Relaxed surfaces of Ba4Bi6O19 (I23)

Miller indices refer to the conventional cell with roughly a = 10.0 Å. A slab's termination, or an adsorbate's site, needn't be the most stable one. Unless it was free, the lattice is the bulk crystal's, which may come from another functional.

A (411) slab (20 Ba, 30 Bi and 95 O atoms), relaxed in r2SCAN with the first 54 atoms held:
145
Lattice="13.9843 0 0 -6.9922 14.8326 0 0 0 27.4536" pbc="T T F"
O 1.84 4.796 11.588
O 0 9.888 11.619
O -4.327 9.519 11.744
O 4.811 0.469 11.764
O 4.327 10.097 11.949
Bi 3.496 6.053 11.979
Bi 8.136 10.966 12.001
O -2.146 4.941 12.099
Ba 0 7.434 12.314
O 6.686 12.481 12.281
Bi 4.639 12.107 12.404
O 5.152 7.276 12.465
O -2.516 12.26 12.458
O 2.516 12.26 12.458
Ba 2.083 2.139 12.561
O 6.992 2.11 12.643
Ba 11.901 2.139 12.561
O 4.505 4.372 12.685
O 9.138 6.843 12.771
O 0.306 14.048 12.835
O 6.992 9.426 12.926
O 9.173 3.939 12.991
O -4.476 14.109 13.112
O 4.476 14.109 13.112
Bi 2.353 14.263 13.166
Bi 5.849 0.57 13.569
Bi 10.488 5.483 13.591
O 2.487 6.917 13.585
Ba 0 11.361 13.702
O -5.152 11.388 13.919
O 0 1.648 13.95
O 9.657 1.279 14.075
O -2.181 7.061 14.095
O 4.327 1.856 14.279
Bi 8.136 2.726 14.331
Bi -3.496 12.646 14.309
O 4.846 11.533 14.429
O 6.686 4.241 14.611
Ba 6.992 14.026 14.645
Bi 4.639 3.866 14.734
O 2.516 4.02 14.789
O 11.469 4.02 14.789
O -1.84 13.869 14.796
Ba 4.909 8.731 14.892
Ba 9.075 8.731 14.892
O 0 8.702 14.974
O -2.487 10.964 15.015
O 2.146 13.436 15.102
O 0.306 5.808 15.165
O 6.992 1.186 15.257
O 2.181 10.531 15.322
O 4.476 5.868 15.442
O 9.508 5.868 15.442
Bi 2.353 6.022 15.497
O -0.014 3.482 8.066
O 11.287 5.425 8.064
O 2.274 8.76 8.125
O 11.138 1.083 8.207
Ba 9.441 3.621 8.152
O 0.338 0.65 8.272
O 2.081 5.641 8.335
Bi 2.433 1.131 8.433
O -2.302 14.534 8.709
O 1.993 13.67 8.962
Bi 12.921 2.012 9.087
Bi 3.157 7.267 9.056
O 9.704 8.687 9.072
O 2.657 2.88 9.471
O 7.602 2.892 9.455
O 4.677 8.742 9.482
Ba 7.008 13.123 9.506
O -2.232 13.401 9.505
Bi 1.133 4.335 9.645
Bi 3.611 14.512 9.72
O 11.428 3.254 9.91
Ba 2.438 10.638 9.943
Bi -2.329 5.442 10.037
Ba 7.013 0.568 10.056
O -0.288 5.802 10.092
O 4.391 5.876 10.07
Ba -2.469 10.233 10.06
O 9.482 5.562 10.222
O 2.154 0.108 10.271
O 4.453 12.618 10.286
O 12.45 0.371 10.435
O 6.944 10.447 10.358
O 7.293 7.368 10.564
O -4.766 12.149 10.636
O 0.103 2.715 10.705
Bi 9.361 7.626 10.749
O -2.456 7.453 10.81
O 2.36 7.581 10.938
O -0.046 11.11 10.925
Bi 5.878 8.769 11.157
O 9.555 0.482 11.32
Ba 7.031 4.695 11.29
Bi -3.49 13.729 11.276
Bi -1.148 7.156 15.845
Bi 3.476 12.053 15.925
O -4.504 13.655 15.853
Ba 0.126 3.246 16.126
O 8.826 3.137 16.269
O 2.657 7.914 16.332
O 7.012 8.335 16.396
O 4.799 13.681 16.429
O -2.768 8.419 16.571
Bi 10.47 4.447 16.683
Bi 1.115 9.27 16.701
O 4.986 3.347 16.758
O -0.321 10.846 16.791
Ba 7.015 5.668 16.981
Ba 9.137 0.533 17.143
Ba 4.896 0.607 17.083
O -1.764 5.61 17.093
Bi -2.362 10.425 17.132
O 4.491 10.586 17.192
O -4.578 10.789 17.284
O 11.505 2.698 17.352
O 2.079 5.152 17.374
O 7.32 12.687 17.5
O -0.156 7.817 17.566
O 2.603 2.285 17.699
O -2.475 12.518 17.661
Bi -4.57 12.844 17.742
O 2.659 12.496 17.895
Ba 6.984 10.012 18.064
Bi 3.67 4.161 18.244
O 0.014 14.616 18.173
O -0.262 0.696 18.278
O 9.635 5.383 18.253
Bi 5.651 13.795 18.31
O 1.712 9.885 18.551
O 5.061 5.48 18.707
Ba -0.057 12.407 18.912
O -2.222 9.822 19.034
Bi 3.503 10.931 19.033
O -4.368 14.38 18.977
O 11.203 0.274 19.096
O 0.087 3.132 19.064
Ba -2.365 7.194 19.08
Bi 12.229 2.174 19.216
Bi 1.753 1.822 19.534
O 5.354 12.219 19.509
O 3.082 3.421 20.065
O 11.359 3.007 20.721

A (110) slab (8 Ba, 12 Bi and 38 O atoms), relaxed in r2SCAN with the first 23 atoms held:
58
Lattice="8.5636 0 0 -2.8545 8.0739 0 0 0 29.4782" pbc="T T F"
O 3.244 4.057 12.227
O 3.394 1.082 12.405
O 6.509 1.453 12.376
O -0.8 6.621 12.376
Bi 4.776 2.679 12.539
O 0.389 3.737 12.711
O 6.098 4.317 12.746
Ba 4.859 6.871 12.809
O 2.037 6.658 13.052
Bi 1.921 4.697 13.749
O 4.892 2.302 14.586
O 0 0 14.892
Ba 2.551 0 14.892
Ba -0.85 2.405 14.892
O 2.054 2.905 14.892
O 3.655 5.169 14.892
O 0.539 5.379 15.198
Bi 3.788 3.377 16.036
O 5.598 4.14 16.732
Ba 4.859 6.871 16.975
O 2.037 7.188 17.038
O 3.394 1.613 17.073
Bi 0.934 5.395 17.245
O 5.323 6.541 7.691
O 1.122 1.202 7.968
Ba 2.675 6.732 8.022
Ba 5.571 3.923 8.131
O 3.16 4.356 8.199
O 6.354 1.205 8.276
Bi -2.023 7.563 8.955
O -0.026 8.003 9.613
Ba 2.019 2.846 9.951
O -0.821 3.17 10.037
O 6.418 5.682 9.977
Bi 6.659 1.367 10.259
O 4.898 2.597 10.43
O 0.879 5.431 10.473
O 2.819 7.563 10.492
O -0.112 0.344 10.595
Bi -0.91 4.751 11.398
Bi 0.936 7.353 11.374
O -0.77 6.641 17.348
O 6.517 1.497 17.395
O -0.085 3.534 17.425
O 2.739 4.412 17.559
Bi 4.834 0.68 18.39
Bi 6.635 3.364 18.479
O 0.476 0.209 18.87
O 6.243 5.204 19.341
O 4.908 2.543 19.371
Ba 1.937 2.704 19.385
O 0.711 5.486 19.37
Bi -0.945 6.799 19.483
O 3.366 7.626 19.533
O 3.238 0.347 19.675
O -0.72 2.509 20.052
Bi 7.816 0.427 20.546
O -1.865 7.328 21.298

A (411) slab (20 Ba, 30 Bi and 95 O atoms), relaxed in r2SCAN with the first 66 atoms held:
145
Lattice="13.9843 0 0 -6.9922 14.8326 0 0 0 29.6084" pbc="T T F"
Ba 0 6.417 12.169
O 8.832 6.444 12.386
O 6.992 11.536 12.417
O 2.665 11.168 12.542
O 11.804 2.117 12.561
O -2.665 11.745 12.746
Bi -3.496 7.701 12.776
Bi 1.143 12.614 12.798
O 4.846 6.589 12.896
Ba 6.992 9.082 13.111
O -0.306 14.129 13.078
Bi -2.353 13.755 13.201
O -1.84 8.924 13.262
O -4.476 13.908 13.255
O 4.476 13.908 13.255
O 0 3.758 13.44
Ba 4.909 3.787 13.359
Ba 9.075 3.787 13.359
O -2.487 6.02 13.482
O 0.306 0.864 13.632
O 2.146 8.491 13.569
O 0 11.074 13.724
O 2.181 5.587 13.788
O 4.476 0.924 13.909
O 9.508 0.924 13.909
Bi 2.353 1.078 13.963
Bi 12.841 2.218 14.366
Bi 3.496 7.131 14.388
O 9.479 8.565 14.382
Ba 6.992 13.009 14.5
O 6.992 3.296 14.747
O 1.84 13.037 14.716
O 2.665 2.927 14.872
O 4.811 8.71 14.892
O 11.319 3.505 15.077
Bi 1.143 4.374 15.129
Bi 3.496 14.294 15.107
O -2.146 13.181 15.227
Ba 6.992 0.841 15.442
O -0.306 5.889 15.409
Bi -2.353 5.514 15.532
O 12.144 0.684 15.593
O 4.476 5.668 15.586
O 9.508 5.668 15.586
Ba -2.083 10.379 15.689
Ba 2.083 10.379 15.689
O 6.992 10.351 15.771
O 4.505 12.612 15.813
O 2.146 0.251 15.899
O 7.298 7.456 15.963
O 0 2.834 16.054
O -4.811 12.179 16.119
O -2.516 7.516 16.24
O 2.516 7.516 16.24
Bi 9.345 7.67 16.294
O 9.479 0.325 16.713
Bi 5.849 8.81 16.697
Bi -3.496 13.724 16.719
Ba 6.992 4.769 16.831
O 1.84 4.796 17.047
O 0 9.888 17.078
O 4.811 0.469 17.223
O -4.327 9.519 17.203
Bi 3.496 6.053 17.437
O 4.327 10.097 17.407
Bi 8.136 10.966 17.459
O -2.363 8.066 8.2
Ba 2.161 4.994 8.936
O 6.782 5.279 8.852
O 7.111 2.252 8.957
Ba -2.201 5.612 9.046
O -4.763 10.34 9.011
Bi 9.658 2.648 9.142
O 3.943 2.883 9.078
O 11.687 2.965 9.187
O 9.188 7.109 9.185
Bi -3.577 8.84 9.593
O 1.861 0.729 9.651
Bi 5.884 3.637 9.75
O 9.546 4.478 10.149
O 0.165 4.878 10.074
O -2.248 10.409 10.278
Ba 6.992 0.044 10.351
O 4.314 5.141 10.352
Bi 8.081 5.963 10.432
Bi 3.507 1.34 10.538
Ba -0.309 2.182 10.644
O 4.859 14.768 10.583
O 2.596 7.353 10.668
O 6.617 7.585 10.714
Bi 4.678 7.077 10.919
O 9.192 1.739 11.033
O -2.459 7.355 10.99
Ba -4.73 11.9 11.027
O 0.03 12.024 11.142
O -2.587 14.311 11.086
O 5.345 2.124 11.219
O 0.381 9.074 11.229
Ba 4.945 12.175 11.223
O 4.403 9.245 11.307
O 6.91 4.469 11.461
O 2.19 13.794 11.472
O 9.487 9.135 11.595
Bi 2.341 9.294 11.696
Bi 10.557 0.521 11.998
Bi -1.157 10.446 11.973
O 2.516 2.174 12.136
O -2.072 4.951 17.536
Bi 4.653 12.072 17.781
O 6.621 12.529 17.767
Ba 2.314 2.117 17.91
Ba 12.008 2.237 17.898
Ba -0.336 7.284 17.874
O 5.101 7.278 17.903
O -2.533 12.264 17.874
O 7.167 1.946 17.973
O 9.378 3.779 17.978
O 8.985 6.691 18.148
O 2.559 12.245 18.07
O 4.372 4.421 18.321
O 6.889 9.543 18.333
O -4.405 14.208 18.545
Bi 2.448 14.354 18.606
O 0.489 14.01 18.811
O 4.498 13.9 18.887
O 0.127 1.488 19.003
Bi 10.379 5.444 18.991
Bi 5.868 0.75 19.128
Ba -0.279 11.488 19.088
O 2.264 6.626 19.278
O -5.263 11.627 19.295
O 9.886 1.285 19.529
Bi 8.389 2.867 19.591
O 6.915 4.361 19.607
O 4.43 2.139 19.732
O -2.2 6.617 19.718
Bi -3.494 12.673 19.888
Ba 7.296 14.106 19.972
O -1.749 13.96 20.151
Bi 4.989 4.067 20.301
O 2.547 5.882 20.304
O -2.306 11.204 20.529
O 9.77 4.149 20.569
O 7.125 1.652 20.677
O -4.636 13.506 21.313
